Relaxed structures: Fm-3m Ni(110) on P42/mnm CrO2(100)

3 cells of Ni(110) on 2 of CrO2(100), with [1-1-2] along [010]; the film is strained by +3.7% and −3.0% in the plane and −0.4% along its normal. The learned potential PET-MAD placed the film on the substrate, for up to three pairs of terminations. DFT then relaxed up to 6 Å on each side of the interface, with the rest of the substrate held and the rest of the film rigid, and the same atoms of each slab alone.

The interface (Cr12Ni30O24), relaxed in r2SCAN+rVV10:
66
Lattice="0 4.4063 0 -5.8283 0 0 0 0 38.4" pbc="T T F"
O -2.914 1.333 6.684
O 0 1.333 6.684
Cr -4.371 2.203 7.553
Cr -1.457 2.203 7.553
O -2.914 3.073 8.423
O 0 3.073 8.423
O -4.371 0.87 8.887
O -1.457 0.87 8.887
Cr -2.914 0 9.757
Cr 0 0 9.757
O -4.371 3.537 10.626
O -1.457 3.537 10.626
O -2.914 1.333 11.09
O 0 1.333 11.09
Cr -4.371 2.203 11.96
Cr -1.457 2.203 11.96
O -2.914 3.073 12.829
O 0 3.073 12.829
O -4.371 0.87 13.293
O -1.457 0.87 13.293
Cr -5.826 4.402 14.143
Cr -2.918 4.398 14.14
O -4.369 3.533 15.02
O -1.461 3.531 15.01
O -5.826 1.317 15.527
O -2.919 1.316 15.515
Cr -4.364 2.208 16.337
Cr -1.474 2.219 16.304
O -0.009 3.093 17.225
O -2.909 3.086 17.254
O -1.439 0.952 17.77
O -4.383 0.931 17.854
Cr -5.817 4.369 18.397
Cr -2.892 4.387 18.534
O -4.354 3.508 19.595
O -1.314 3.925 19.729
Ni -3.769 2.259 20.911
Ni -1.798 0.839 21.011
Ni -5.671 3.742 21.032
Ni -3.734 0.11 22.222
Ni -5.677 1.541 22.231
Ni -1.825 2.967 22.221
Ni -1.796 0.81 23.44
Ni -3.748 2.269 23.416
Ni -5.693 3.74 23.427
Ni -3.749 0.06 24.657
Ni -5.686 1.542 24.675
Ni -1.803 3.019 24.656
Ni -1.805 0.806 25.878
Ni -3.745 2.274 25.871
Ni -5.689 3.743 25.881
Ni -3.747 0.07 27.096
Ni -5.69 1.539 27.096
Ni -1.804 3.008 27.096
Ni -1.804 0.805 28.317
Ni -3.747 2.274 28.317
Ni -5.69 3.742 28.317
Ni -3.747 0.07 29.539
Ni -5.69 1.539 29.539
Ni -1.804 3.008 29.539
Ni -1.804 0.805 30.761
Ni -3.747 2.274 30.761
Ni -5.69 3.742 30.761
Ni -3.747 0.07 31.982
Ni -5.69 1.539 31.982
Ni -1.804 3.008 31.982

The strained slab of Fm-3m Ni(110) alone (Ni30), relaxed in r2SCAN+rVV10:
30
Lattice="0 4.4063 0 -5.8283 0 0 0 0 24" pbc="T T F"
Ni -1.868 0.44 6.593
Ni -3.811 1.909 6.593
Ni -5.754 3.378 6.593
Ni -5.755 1.177 7.698
Ni -1.869 2.646 7.698
Ni -3.812 4.115 7.698
Ni -1.871 0.44 8.936
Ni -3.814 1.909 8.936
Ni -5.757 3.377 8.936
Ni -5.755 1.172 10.169
Ni -1.87 2.641 10.169
Ni -3.812 4.11 10.169
Ni -1.869 0.438 11.386
Ni -3.812 1.907 11.386
Ni -5.755 3.375 11.386
Ni -5.759 1.175 12.611
Ni -1.874 2.644 12.611
Ni -3.817 4.113 12.611
Ni -1.874 0.441 13.832
Ni -3.817 1.91 13.832
Ni -5.759 3.378 13.832
Ni -5.759 1.175 15.054
Ni -1.874 2.644 15.054
Ni -3.817 4.113 15.054
Ni -1.874 0.441 16.276
Ni -3.817 1.91 16.276
Ni -5.759 3.378 16.276
Ni -5.759 1.175 17.497
Ni -1.874 2.644 17.497
Ni -3.817 4.113 17.497
